Relaxed structures from a DFT study of Ti at the coincidence interface of Ru(0001) with O-terminated α-quartz SiO2(0001)

They can include metastable forms and reference structures, such as a clean host or a free molecule. Learned potentials proposed many of the starting structures, and made any amorphous part.

A periodic cell (O48Ru90Si20Ti), relaxed in r2SCAN with the first 25 atoms held:
159
Lattice="9.4652 2.342 0 -6.7608 7.0261 0 0.3336 -0.0335 25.4261" pbc="T T T"
Si 2.09 1.326 21.896
Si 6.592 3.058 21.914
Si 3.557 6.033 21.892
Si -1.089 5.077 21.99
O 6.552 4.449 22.728
O 3.452 4.636 22.679
O 1.813 2.608 22.83
O -4.709 7.048 22.891
O 6.249 1.89 23.028
O -1.665 6.231 23.013
O 3.222 7.204 22.991
O -0.812 3.856 23.058
Ru -3.401 7.061 24.588
Ru -0.599 7.055 24.646
Ru 7.449 2.318 24.739
Ru -0.624 2.4 24.715
Ru 2.076 2.408 24.726
Ru 4.856 2.367 24.683
Ru -1.95 4.682 24.677
Ru 0.694 4.678 24.705
Ru 3.458 4.68 24.659
Ru 6.185 4.686 24.655
Ru 2.101 7.044 24.679
Ru -5.979 7.071 24.673
Ru 4.692 7.06 24.674
Ru 1.763 0.844 1.285
Ru -2.32 3.187 1.301
Ru 0.401 3.184 1.319
Ru 3.114 3.189 1.301
Ru 5.807 3.211 1.315
Ru 8.523 3.184 1.296
Ru -3.661 5.546 1.264
Ru 1.751 5.527 1.278
Ru 4.462 5.534 1.28
Ru -0.961 5.55 1.285
Ru -2.301 7.869 1.278
Ru 0.399 7.871 1.326
Ru 3.085 7.879 1.308
Ru 0.401 0.092 3.431
Ru -0.955 2.421 3.443
Ru 1.76 2.425 3.443
Ru 4.451 2.422 3.423
Ru 7.167 2.434 3.443
Ru -2.317 4.772 3.416
Ru 0.407 4.772 3.42
Ru 3.105 4.769 3.429
Ru 5.798 4.775 3.433
Ru -3.65 7.111 3.417
Ru -0.957 7.111 3.434
Ru 1.75 7.1 3.433
Ru 4.46 7.108 3.423
Ru 1.761 0.873 5.568
Ru -2.31 3.223 5.564
Ru 0.402 3.22 5.567
Ru 3.108 3.222 5.562
Ru 5.809 3.219 5.579
Ru 8.518 3.216 5.582
Ru -3.656 5.566 5.568
Ru -0.958 5.564 5.566
Ru 1.752 5.56 5.583
Ru 4.459 5.567 5.565
Ru -2.305 7.902 5.585
Ru 0.396 7.901 5.567
Ru 3.107 7.9 5.573
Ru 0.42 0.115 7.696
Ru 1.757 2.447 7.692
Ru -0.953 2.455 7.691
Ru 4.461 2.454 7.701
Ru 7.152 2.451 7.699
Ru -2.3 4.8 7.713
Ru 0.39 4.796 7.691
Ru 3.116 4.798 7.698
Ru 5.807 4.78 7.713
Ru -3.652 7.135 7.722
Ru -0.961 7.134 7.723
Ru 1.744 7.143 7.701
Ru 4.464 7.126 7.711
Ru 1.792 0.936 9.85
Ru -2.318 3.235 9.818
Ru 0.436 3.205 9.779
Ru 3.066 3.234 9.797
Ru 8.517 3.243 9.806
Ru 1.768 5.584 9.804
Ru 0.379 7.922 9.834
Ru 3.112 7.902 9.795
Ru 5.814 3.217 9.872
Ru -3.667 5.581 9.86
Ru -0.969 5.602 9.878
Ru 4.47 5.558 9.864
Ru -2.307 7.923 9.894
Ru 0.379 0.084 11.796
Ru -0.892 2.458 11.803
Ru 0.467 4.771 11.79
Ru 1.716 7.158 11.824
Ru 4.313 2.536 11.858
Ru 7.25 2.502 11.882
Ru -2.338 4.721 11.882
Ru 3.05 4.82 11.866
Ru 5.88 4.829 11.911
Ru -3.593 7.119 11.945
Ru 4.421 7.178 11.881
Ru -0.918 7.098 12.079
Ti 1.593 2.629 13.165
O 8.817 2.217 13.567
O -2.948 3.503 13.637
O 0.547 6.919 13.626
O 1.567 4.508 13.691
O -2.197 7.336 13.734
O -0.314 2.462 13.801
O 3.443 2.616 13.82
O -4.851 5.328 13.834
Si -0.324 1.036 14.624
Si 0.99 5.746 14.647
Si 4.397 1.61 14.697
Si -3.857 4.38 14.677
O 1.251 1.225 15.102
O 5.741 2.432 15.102
O -0.185 5.101 15.524
O -2.829 5.205 15.626
O 2.173 6.322 15.565
O 4.754 5.753 15.669
O 8.206 3.102 15.89
O 3.634 1.239 16.083
Si 6.743 2.582 16.371
Si 2.087 1.104 16.519
Si -1.485 4.935 16.468
Si 3.385 5.817 16.509
O 3.038 4.325 17.003
O -1.514 3.444 17.087
O -5.027 6.712 17.144
O 0.033 8.156 17.067
O 6.335 3.692 17.47
O 1.643 2.257 17.561
O -1.387 6.003 17.668
O 3.463 6.775 17.804
Si 2.294 3.587 18.229
Si 7.218 4.855 18.193
Si -0.704 7.335 18.255
Si 3.921 8.196 18.411
O 4.888 1.167 18.937
O 1.192 4.54 18.932
O 6.151 5.704 19.039
O 2.665 8.903 19.127
O -1.108 1.915 19.165
O 0.427 6.99 19.343
O 3.349 3.223 19.37
O -4.307 5.721 19.443
Si 1.168 5.742 20.032
Si -0.405 0.789 20.085
Si 4.339 2.174 20.065
Si -3.535 4.492 20.161
O 2.638 6.137 20.553
O 0.976 1.323 20.718
O 5.549 3.018 20.694
O -2.092 4.906 20.75
O 3.551 1.347 21.196
O 8.054 2.722 21.279
O 0.358 5.367 21.369
O 5.057 6.314 21.386

A periodic cell (O48Ru90Si20Ti), relaxed in r2SCAN with the first 25 atoms held:
159
Lattice="9.4652 2.342 0 -6.7608 7.0261 0 0.3336 -0.0335 25.4261" pbc="T T T"
Si 2.09 1.326 21.896
Si 6.592 3.058 21.914
Si 3.557 6.033 21.892
Si -1.089 5.077 21.99
O 6.552 4.449 22.728
O 3.452 4.636 22.679
O 1.813 2.608 22.83
O -4.709 7.048 22.891
O 6.249 1.89 23.028
O -1.665 6.231 23.013
O 3.222 7.204 22.991
O -0.812 3.856 23.058
Ru -3.401 7.061 24.588
Ru -0.599 7.055 24.646
Ru 7.449 2.318 24.739
Ru -0.624 2.4 24.715
Ru 2.076 2.408 24.726
Ru 4.856 2.367 24.683
Ru -1.95 4.682 24.677
Ru 0.694 4.678 24.705
Ru 3.458 4.68 24.659
Ru 6.185 4.686 24.655
Ru 2.101 7.044 24.679
Ru -5.979 7.071 24.673
Ru 4.692 7.06 24.674
Ru 1.764 0.831 1.288
Ru -2.317 3.176 1.302
Ru 0.403 3.174 1.325
Ru 3.116 3.179 1.303
Ru 5.806 3.2 1.317
Ru 8.523 3.174 1.297
Ru -3.66 5.537 1.264
Ru -0.961 5.538 1.287
Ru 1.753 5.517 1.276
Ru 4.462 5.521 1.277
Ru -2.3 7.856 1.279
Ru 0.4 7.862 1.327
Ru 3.088 7.868 1.311
Ru -0.951 2.399 3.446
Ru 1.764 2.4 3.431
Ru 4.456 2.399 3.428
Ru 7.169 2.409 3.446
Ru -2.314 4.745 3.419
Ru 0.41 4.746 3.423
Ru 5.8 4.749 3.433
Ru -6.356 7.09 3.436
Ru -3.649 7.085 3.429
Ru -0.952 7.086 3.434
Ru 1.755 7.075 3.43
Ru 4.461 7.082 3.423
Ru 3.108 4.743 3.453
Ru 1.763 0.831 5.572
Ru -2.301 3.182 5.567
Ru 0.408 3.181 5.586
Ru 3.114 3.181 5.573
Ru 5.81 3.179 5.595
Ru 8.521 3.176 5.569
Ru -3.653 5.525 5.565
Ru -0.949 5.522 5.567
Ru 1.76 5.519 5.572
Ru 4.461 5.524 5.573
Ru -2.297 7.86 5.566
Ru 0.403 7.862 5.566
Ru 3.11 7.86 5.595
Ru -0.945 2.398 7.706
Ru 1.76 2.391 7.694
Ru 4.47 2.392 7.708
Ru 7.166 2.399 7.711
Ru -2.289 4.74 7.706
Ru 0.405 4.742 7.696
Ru 3.118 4.734 7.733
Ru 5.814 4.728 7.704
Ru -6.343 7.083 7.711
Ru -3.638 7.084 7.716
Ru -0.954 7.083 7.72
Ru 1.755 7.084 7.699
Ru 4.471 7.072 7.71
Ru 1.802 0.813 9.848
Ru -2.296 3.164 9.818
Ru 0.407 3.172 9.818
Ru 8.523 3.18 9.823
Ru -3.633 5.533 9.846
Ru 1.789 5.511 9.818
Ru 3.112 7.829 9.809
Ru 0.38 7.859 9.846
Ru 3.119 3.204 9.855
Ru 5.805 3.167 9.883
Ru -0.945 5.542 9.861
Ru 4.441 5.485 9.851
Ru -2.304 7.85 9.897
Ru 1.704 2.358 11.837
Ru 0.472 4.711 11.811
Ru -6.382 7.024 11.814
Ru 1.721 7.081 11.844
Ru 4.452 7.105 11.844
Ru -0.915 2.412 11.871
Ru 7.268 2.416 11.896
Ru 4.458 2.483 11.908
Ru -2.305 4.645 11.856
Ru 5.859 4.787 11.898
Ru -3.732 6.971 12.049
Ru -0.842 7.037 11.996
Ti 3.058 4.577 12.424
O -2.283 7.998 13.42
O 8.864 2.161 13.583
O -3.007 3.662 13.576
O 1.546 4.599 13.683
O -4.567 5.752 13.691
O 0.446 6.951 13.651
O -0.771 2.399 13.836
O 3.922 3.422 13.782
Si -0.336 1.059 14.613
Si 4.464 2.135 14.631
Si -3.761 4.667 14.609
Si 0.984 5.795 14.657
O 1.21 1.264 15.069
O 5.932 2.545 15.129
O 4.743 6.113 15.546
O 2.17 6.44 15.53
O -0.096 5.142 15.637
O -2.685 5.417 15.552
O 3.607 1.64 15.892
O 8.355 3.006 15.98
Si 2.09 1.372 16.413
Si 6.874 2.59 16.445
Si -1.439 5.016 16.503
Si 3.426 6.071 16.469
O -1.584 3.512 17.06
O 3.242 4.591 17.076
O 0.04 8.152 17.107
O -4.759 7.042 17.264
O 1.638 2.584 17.386
O 6.427 3.698 17.536
O 3.517 7.1 17.691
O -1.388 6.032 17.752
Si -2.26 2.607 18.218
Si 2.355 3.8 18.176
Si -0.734 7.395 18.306
Si -5.456 6.118 18.389
O 4.832 1.262 18.889
O 1.23 4.748 18.85
O 6.088 5.809 18.992
O 2.68 9.119 19.026
O -1.125 2.114 19.259
O 3.293 3.293 19.373
O -4.336 5.83 19.523
O 0.348 7.113 19.467
Si 4.298 2.241 20.05
Si 1.15 5.843 20.047
Si -0.423 0.91 20.08
Si -3.566 4.558 20.163
O 2.624 6.21 20.572
O 0.96 1.378 20.744
O 5.522 3.045 20.709
O -2.111 4.924 20.761
O 3.537 1.374 21.175
O 8.041 2.743 21.244
O 0.359 5.341 21.356
O 5.053 6.312 21.379

A periodic cell (O48Ru91Si20Ti), relaxed in r2SCAN with the first 25 atoms held:
160
Lattice="9.4652 2.342 0 -6.7608 7.0261 0 0.3336 -0.0335 25.4261" pbc="T T T"
Si 2.09 1.326 21.896
Si 6.592 3.058 21.914
Si 3.557 6.033 21.892
Si -1.089 5.077 21.99
O 6.552 4.449 22.728
O 3.452 4.636 22.679
O 1.813 2.608 22.83
O -4.709 7.048 22.891
O 6.249 1.89 23.028
O -1.665 6.231 23.013
O 3.222 7.204 22.991
O -0.812 3.856 23.058
Ru -3.401 7.061 24.588
Ru -0.599 7.055 24.646
Ru 7.449 2.318 24.739
Ru -0.624 2.4 24.715
Ru 2.076 2.408 24.726
Ru 4.856 2.367 24.683
Ru -1.95 4.682 24.677
Ru 0.694 4.678 24.705
Ru 3.458 4.68 24.659
Ru 6.185 4.686 24.655
Ru 2.101 7.044 24.679
Ru -5.979 7.071 24.673
Ru 4.692 7.06 24.674
Ru 1.781 0.834 1.284
Ru -2.301 3.18 1.296
Ru 0.419 3.177 1.321
Ru 3.133 3.182 1.298
Ru 5.827 3.204 1.312
Ru 8.54 3.177 1.29
Ru -3.645 5.539 1.257
Ru -0.943 5.541 1.281
Ru 1.77 5.52 1.272
Ru 4.478 5.527 1.274
Ru -2.282 7.86 1.274
Ru 0.419 7.864 1.321
Ru 3.106 7.873 1.305
Ru -0.913 2.405 3.439
Ru 1.804 2.406 3.422
Ru 4.496 2.405 3.419
Ru 7.211 2.416 3.435
Ru -2.271 4.753 3.411
Ru 0.448 4.755 3.416
Ru 3.149 4.751 3.426
Ru 5.84 4.76 3.421
Ru -6.318 7.098 3.427
Ru -3.608 7.091 3.412
Ru -0.912 7.093 3.424
Ru 1.793 7.082 3.421
Ru 4.503 7.089 3.416
Ru 1.828 0.85 5.556
Ru -2.235 3.193 5.557
Ru 0.472 3.195 5.561
Ru 3.181 3.196 5.554
Ru 5.879 3.19 5.571
Ru 8.585 3.188 5.557
Ru -3.588 5.537 5.555
Ru -0.88 5.534 5.556
Ru 1.827 5.533 5.564
Ru 4.528 5.535 5.557
Ru -2.233 7.875 5.555
Ru 0.47 7.872 5.555
Ru 3.174 7.872 5.563
Ru -0.849 2.418 7.686
Ru 1.848 2.411 7.674
Ru 4.571 2.412 7.697
Ru 7.248 2.406 7.691
Ru 5.902 4.748 7.685
Ru -2.201 4.758 7.688
Ru 0.502 4.759 7.684
Ru 3.211 4.763 7.705
Ru -6.245 7.093 7.684
Ru -3.551 7.102 7.677
Ru -0.854 7.101 7.699
Ru 1.844 7.093 7.696
Ru 4.553 7.082 7.689
Ru 1.901 0.86 9.813
Ru -2.19 3.18 9.796
Ru 0.538 3.189 9.807
Ru 3.236 3.199 9.804
Ru 8.641 3.178 9.763
Ru -3.559 5.545 9.77
Ru 1.899 5.535 9.842
Ru -0.819 5.563 9.835
Ru -2.169 7.862 9.843
Ru 0.506 7.856 9.845
Ru 3.229 7.858 9.81
Ru 5.939 3.196 9.873
Ru 4.588 5.536 9.856
Ru -0.775 2.359 11.798
Ru 1.932 2.432 11.85
Ru 7.387 2.413 11.841
Ru -2.141 4.755 11.796
Ru -6.245 7.069 11.777
Ru 4.568 2.436 11.87
Ru 0.562 4.73 11.85
Ru 3.271 4.697 11.876
Ru 5.967 4.819 11.92
Ru -3.482 7.064 11.872
Ru 1.88 7.109 11.862
Ru 4.616 7.147 11.87
Ru -0.751 7.08 12.067
O -2.247 7.891 13.492
O 2.228 9.021 13.528
O 3.363 3.121 13.662
O 0.41 7.075 13.832
O -0.772 2.16 13.858
Ti -1.319 3.922 13.912
O 0.572 4.505 13.94
O -4.77 5.235 13.879
O 6.312 5.427 14.002
Si 4.209 2.068 14.595
Si -0.371 0.788 14.65
Si -3.886 4.301 14.792
Si 0.868 5.88 14.794
O 1.067 1.155 15.241
O 5.573 2.737 15.165
O -2.438 5.063 15.327
O 2.356 6.151 15.353
O 3.49 1.456 15.911
O 8.124 2.792 15.873
O -0.019 5.484 16.112
O 4.877 6.066 16.108
Si 6.616 2.583 16.39
Si 2.022 1.193 16.529
Si 3.352 5.916 16.607
Si -1.451 5.04 16.68
O -0.272 8.13 17.019
O -1.502 3.502 17.149
O 3.115 4.428 17.158
O -4.85 6.788 17.249
O 6.417 3.701 17.542
O 1.627 2.356 17.593
O -1.776 6.075 17.849
O 3.174 6.989 17.792
Si 2.259 3.672 18.3
Si 7.199 4.917 18.261
Si -0.913 7.393 18.304
Si 3.857 8.315 18.427
O 4.737 1.323 18.926
O 1.128 4.654 18.911
O 6.082 5.805 18.99
O 2.598 9.11 19.032
O -1.152 2.101 19.318
O 0.271 7.044 19.342
O 3.219 3.326 19.534
O -4.466 5.732 19.545
Si 1.119 5.841 20.029
Si -0.428 0.894 20.112
Si 4.271 2.274 20.128
Si -3.581 4.535 20.179
O 2.596 6.218 20.564
O 0.984 1.353 20.718
O 5.542 3.063 20.695
O -2.126 4.934 20.758
O 3.568 1.361 21.242
O 8.054 2.723 21.281
O 0.342 5.401 21.362
O 5.06 6.262 21.39

A periodic cell (O48Ru90Si20Ti), relaxed in r2SCAN with the first 25 atoms held:
159
Lattice="9.4652 2.342 0 -6.7608 7.0261 0 0.3336 -0.0335 25.4261" pbc="T T T"
Si 2.09 1.326 21.896
Si 6.592 3.058 21.914
Si 3.557 6.033 21.892
Si -1.089 5.077 21.99
O 6.552 4.449 22.728
O 3.452 4.636 22.679
O 1.813 2.608 22.83
O -4.709 7.048 22.891
O 6.249 1.89 23.028
O -1.665 6.231 23.013
O 3.222 7.204 22.991
O -0.812 3.856 23.058
Ru -3.401 7.061 24.588
Ru -0.599 7.055 24.646
Ru 7.449 2.318 24.739
Ru -0.624 2.4 24.715
Ru 2.076 2.408 24.726
Ru 4.856 2.367 24.683
Ru -1.95 4.682 24.677
Ru 0.694 4.678 24.705
Ru 3.458 4.68 24.659
Ru 6.185 4.686 24.655
Ru 2.101 7.044 24.679
Ru -5.979 7.071 24.673
Ru 4.692 7.06 24.674
Ru 1.763 0.832 1.289
Ru -2.318 3.177 1.301
Ru 0.403 3.175 1.326
Ru 3.117 3.179 1.304
Ru 5.807 3.2 1.318
Ru 8.523 3.175 1.296
Ru -3.66 5.538 1.264
Ru -0.96 5.541 1.282
Ru 1.752 5.519 1.279
Ru 4.461 5.524 1.28
Ru -2.299 7.857 1.275
Ru 0.398 7.861 1.326
Ru 3.088 7.87 1.31
Ru -0.954 2.402 3.444
Ru 1.766 2.402 3.431
Ru 4.456 2.401 3.429
Ru 7.168 2.411 3.442
Ru -2.315 4.75 3.415
Ru 3.108 4.746 3.439
Ru 0.408 4.754 3.423
Ru 5.799 4.754 3.434
Ru -6.356 7.094 3.436
Ru -3.649 7.086 3.426
Ru -0.954 7.09 3.447
Ru 1.753 7.078 3.431
Ru 4.463 7.085 3.427
Ru 1.761 0.839 5.573
Ru -2.304 3.185 5.565
Ru 0.409 3.183 5.569
Ru 3.112 3.189 5.57
Ru 5.809 3.182 5.594
Ru 8.521 3.184 5.564
Ru -3.653 5.529 5.583
Ru -0.951 5.526 5.57
Ru 1.758 5.524 5.583
Ru 4.459 5.529 5.577
Ru -2.299 7.867 5.571
Ru 0.402 7.867 5.568
Ru 3.114 7.866 5.581
Ru -0.948 2.407 7.701
Ru 1.764 2.395 7.705
Ru 4.467 2.398 7.723
Ru 7.165 2.406 7.697
Ru -2.292 4.748 7.7
Ru 0.407 4.746 7.693
Ru 3.115 4.749 7.731
Ru 5.806 4.734 7.713
Ru -6.341 7.093 7.71
Ru -3.645 7.089 7.71
Ru -0.953 7.093 7.727
Ru 1.755 7.086 7.694
Ru 4.472 7.08 7.721
Ru -2.305 3.173 9.815
Ru 0.393 3.161 9.807
Ru 8.522 3.194 9.809
Ru 1.756 5.533 9.844
Ru -0.953 5.555 9.834
Ru 3.11 7.85 9.817
Ru 0.384 7.862 9.83
Ru 1.8 0.827 9.867
Ru 3.131 3.2 9.858
Ru 5.814 3.155 9.877
Ru 4.45 5.511 9.874
Ru -3.627 5.554 9.857
Ru -2.289 7.856 9.875
Ru 0.435 4.681 11.806
Ru -6.409 7.047 11.808
Ru 1.727 7.09 11.849
Ru -0.935 2.414 11.867
Ru 1.747 2.415 11.851
Ru 7.262 2.438 11.876
Ru 4.465 2.507 11.941
Ru -2.304 4.669 11.863
Ru 5.842 4.783 11.901
Ru 4.466 7.143 11.85
Ru 3.007 4.736 11.962
Ru -3.72 6.985 12.066
Ti -0.883 7.064 12.3
O -2.224 7.979 13.443
O 8.826 2.131 13.573
O -3.044 3.643 13.561
O 1.495 4.562 13.589
O -4.544 5.767 13.717
O -0.812 2.369 13.832
O 3.83 3.325 13.757
O 0.336 6.881 13.752
Si -0.364 1.032 14.608
Si -3.716 4.678 14.619
Si 4.429 2.138 14.659
Si 1.032 5.711 14.655
O 1.179 1.248 15.066
O 5.889 2.568 15.167
O 2.27 6.385 15.426
O -2.543 5.405 15.465
O 4.844 6.169 15.649
O 0.042 5.05 15.731
O 3.59 1.568 15.899
O 8.333 2.979 15.977
Si 2.064 1.334 16.409
Si 6.857 2.574 16.462
Si -1.369 4.973 16.498
Si 3.46 6.052 16.46
O -1.592 3.478 17.052
O 3.257 4.565 17.053
O 0.029 8.123 17.095
O -4.802 6.992 17.24
O 1.645 2.553 17.388
O 6.435 3.667 17.577
O -1.377 5.995 17.744
O 3.44 7.072 17.699
Si -2.26 2.594 18.23
Si 2.369 3.778 18.159
Si -0.732 7.363 18.3
Si -5.496 6.086 18.383
O 1.249 4.725 18.845
O 4.834 1.223 18.897
O 6.089 5.803 18.995
O 2.659 9.115 19.029
O -1.12 2.123 19.276
O 3.315 3.276 19.353
O -4.362 5.808 19.509
O 0.358 7.089 19.455
Si 4.307 2.222 20.044
Si 1.158 5.821 20.039
Si -0.423 0.909 20.086
Si -3.571 4.556 20.162
O 2.626 6.201 20.572
O 0.965 1.371 20.741
O 5.529 3.031 20.703
O -2.119 4.935 20.764
O 3.538 1.373 21.178
O 8.046 2.745 21.255
O 0.358 5.325 21.347
O 5.054 6.311 21.383

A periodic cell (O48Ru90Si20Ti), relaxed in r2SCAN with the first 25 atoms held:
159
Lattice="9.4652 2.342 0 -6.7608 7.0261 0 0.3336 -0.0335 25.4261" pbc="T T T"
Si 2.09 1.326 21.896
Si 6.592 3.058 21.914
Si 3.557 6.033 21.892
Si -1.089 5.077 21.99
O 6.552 4.449 22.728
O 3.452 4.636 22.679
O 1.813 2.608 22.83
O -4.709 7.048 22.891
O 6.249 1.89 23.028
O -1.665 6.231 23.013
O 3.222 7.204 22.991
O -0.812 3.856 23.058
Ru -3.401 7.061 24.588
Ru -0.599 7.055 24.646
Ru 7.449 2.318 24.739
Ru -0.624 2.4 24.715
Ru 2.076 2.408 24.726
Ru 4.856 2.367 24.683
Ru -1.95 4.682 24.677
Ru 0.694 4.678 24.705
Ru 3.458 4.68 24.659
Ru 6.185 4.686 24.655
Ru 2.101 7.044 24.679
Ru -5.979 7.071 24.673
Ru 4.692 7.06 24.674
Ru 1.761 0.833 1.285
Ru -2.32 3.178 1.302
Ru 0.399 3.176 1.324
Ru 3.114 3.179 1.305
Ru 5.804 3.202 1.318
Ru 8.52 3.176 1.297
Ru -3.663 5.54 1.262
Ru -0.964 5.541 1.287
Ru 1.75 5.519 1.279
Ru 4.459 5.525 1.28
Ru -2.305 7.857 1.275
Ru 0.397 7.863 1.327
Ru 3.086 7.871 1.311
Ru -0.959 2.403 3.445
Ru 1.759 2.402 3.429
Ru 4.446 2.402 3.43
Ru 7.163 2.411 3.443
Ru 3.101 4.746 3.438
Ru -2.321 4.751 3.416
Ru 0.401 4.753 3.427
Ru 5.792 4.756 3.432
Ru -6.362 7.094 3.435
Ru -3.656 7.09 3.443
Ru -0.96 7.089 3.43
Ru 1.747 7.081 3.435
Ru 4.455 7.087 3.424
Ru 1.752 0.843 5.577
Ru -2.312 3.187 5.564
Ru 0.394 3.189 5.57
Ru 3.1 3.187 5.583
Ru 5.8 3.188 5.579
Ru 8.506 3.182 5.566
Ru -3.665 5.53 5.568
Ru -0.961 5.53 5.581
Ru 1.747 5.527 5.576
Ru 4.448 5.529 5.572
Ru -2.312 7.868 5.571
Ru 0.393 7.868 5.567
Ru 3.1 7.868 5.592
Ru 0.399 0.066 7.7
Ru -0.961 2.405 7.702
Ru 1.747 2.404 7.695
Ru 4.452 2.404 7.712
Ru 7.146 2.406 7.71
Ru -2.307 4.749 7.697
Ru 3.101 4.744 7.725
Ru 5.795 4.74 7.711
Ru 0.383 4.753 7.709
Ru -3.659 7.092 7.733
Ru -0.97 7.096 7.71
Ru 1.742 7.098 7.715
Ru 4.449 7.085 7.701
Ru 1.786 0.833 9.847
Ru -2.318 3.17 9.819
Ru 0.376 3.173 9.814
Ru 8.498 3.197 9.812
Ru 1.758 5.529 9.838
Ru -3.664 5.55 9.843
Ru 3.115 7.863 9.823
Ru 3.111 3.18 9.857
Ru 5.79 3.17 9.884
Ru 4.437 5.516 9.864
Ru -0.98 5.561 9.851
Ru -2.323 7.849 9.87
Ru 0.367 7.86 9.855
Ru 0.332 0.043 11.807
Ru 0.403 4.712 11.809
Ru -0.933 2.401 11.873
Ru 1.724 2.419 11.856
Ru 7.232 2.418 11.891
Ru 4.435 2.502 11.943
Ru -2.313 4.671 11.855
Ru 3.021 4.712 11.935
Ru 5.812 4.813 11.893
Ru 1.715 7.114 11.856
Ru 4.426 7.119 11.864
Ru -0.878 7.033 12.013
Ti -3.715 6.969 12.367
O -3.074 3.671 13.549
O -2.303 7.941 13.452
O 8.904 2.161 13.599
O 1.528 4.491 13.571
O 0.466 6.884 13.65
O -0.823 2.395 13.847
O 3.981 3.353 13.784
O -4.454 5.834 13.782
Si -0.318 1.075 14.614
Si 1.082 5.699 14.589
Si 4.501 2.112 14.665
Si -3.677 4.683 14.662
O 1.234 1.317 15.05
O 5.991 2.454 15.154
O 2.333 6.353 15.365
O -2.493 5.404 15.483
O 0.085 5.09 15.695
O 4.889 6.181 15.692
O 3.637 1.599 15.919
O 8.405 3.003 15.995
Si 2.103 1.368 16.41
Si 6.93 2.574 16.466
Si -1.301 4.996 16.5
Si 3.478 6.059 16.457
O -1.515 3.505 17.07
O 3.28 4.585 17.077
O -4.794 7.017 17.224
O 0.127 8.158 17.17
O 1.667 2.575 17.395
O 6.458 3.709 17.519
O -1.32 6.031 17.733
O 3.421 7.106 17.671
Si -2.235 2.616 18.213
Si 2.379 3.802 18.172
Si -0.702 7.394 18.324
Si -5.493 6.107 18.365
O 1.25 4.753 18.839
O 4.839 1.251 18.881
O 6.104 5.823 18.969
O 2.666 9.131 19.022
O -1.126 2.125 19.282
O 3.308 3.294 19.376
O -4.36 5.814 19.489
O 0.337 7.104 19.519
Si 4.305 2.23 20.046
Si -0.424 0.913 20.087
Si -3.57 4.563 20.148
Si 1.154 5.827 20.054
O 2.624 6.206 20.576
O 0.964 1.376 20.744
O 5.53 3.034 20.704
O -2.121 4.942 20.762
O 3.538 1.368 21.172
O 8.046 2.744 21.255
O 0.366 5.3 21.355
O 5.05 6.309 21.364
